Relaxed crystal structures

BaCa(O2)2 (P21/c), relaxed in r2SCAN:
{"group": "P2_1/c", "cell": {"a": 6.035, "b": 5.526, "c": 5.415, "beta": 86.47}, "sites": [["Ca", "2a", 0, 0, 0], ["Ba", "2d", 0.5, 0, 0.5], ["O", "4e", 0.0529, 0.091, 0.5784], ["O", "4e", 0.379, 0.9919, 0.0142]]}

Ca2HgO2(O2) (C2/m), relaxed in r2SCAN:
{"group": "C2/m", "cell": {"a": 6.195, "b": 3.754, "c": 9.486, "beta": 101.06}, "sites": [["Hg", "2a", 0, 0, 0], ["Ca", "4i", 0.709, 0, 0.3279], ["O", "4i", 0.017, 0, 0.2094], ["O", "4i", 0.4026, 0, 0.4408]]}

Ca2HgO2(O2) (R-3m), relaxed in r2SCAN:
{"group": "R-3m", "cell": {"a": 3.601, "c": 29.618}, "sites": [["Hg", "3a", 0, 0, 0], ["Ca", "6c", 0, 0, 0.2282], ["O", "6c", 0, 0, 0.0664], ["O", "6c", 0, 0, 0.4751]]}

Ca3Cd(O2)4 (P2), relaxed in r2SCAN:
{"group": "P2", "cell": {"a": 7.072, "b": 3.561, "c": 6.61, "beta": 118.21}, "sites": [["Cd", "1a", 0, 0.341, 0], ["Ca", "1b", 0, 0.6756, 0.5], ["Ca", "1c", 0.5, 0.8673, 0], ["Ca", "1d", 0.5, 0.1796, 0.5], ["O", "2e", 0.1642, 0.1734, 0.7689], ["O", "2e", 0.1676, 0.8681, 0.268], ["O", "2e", 0.6616, 0.6787, 0.7678], ["O", "2e", 0.6686, 0.3678, 0.2687]]}

Ca3HgO2(O2)2 (C2), relaxed in r2SCAN:
{"group": "C2", "cell": {"a": 6.535, "b": 3.623, "c": 12.468, "beta": 93.82}, "sites": [["Hg", "2b", 0, 0.784, 0.5], ["Ca", "2a", 0, -0.0097, 0], ["Ca", "4c", 0.7867, 0.2679, 0.2543], ["O", "4c", 0.6869, 0.9875, 0.0829], ["O", "4c", 0.6043, 0.766, 0.1702], ["O", "4c", 0.9703, 0.7796, 0.3419]]}

Ca3HgO2(O2)2 (C2), relaxed in HSEsol:
{"group": "C2", "cell": {"a": 6.457, "b": 3.598, "c": 12.367, "beta": 93.87}, "sites": [["Hg", "2b", 0, 0.784, 0.5], ["Ca", "2a", 0, 0.9919, 0], ["Ca", "4c", 0.7897, 0.27, 0.2542], ["O", "4c", 0.6862, 0.9893, 0.0836], ["O", "4c", 0.6078, 0.7679, 0.1696], ["O", "4c", 0.9731, 0.7809, 0.3426]]}
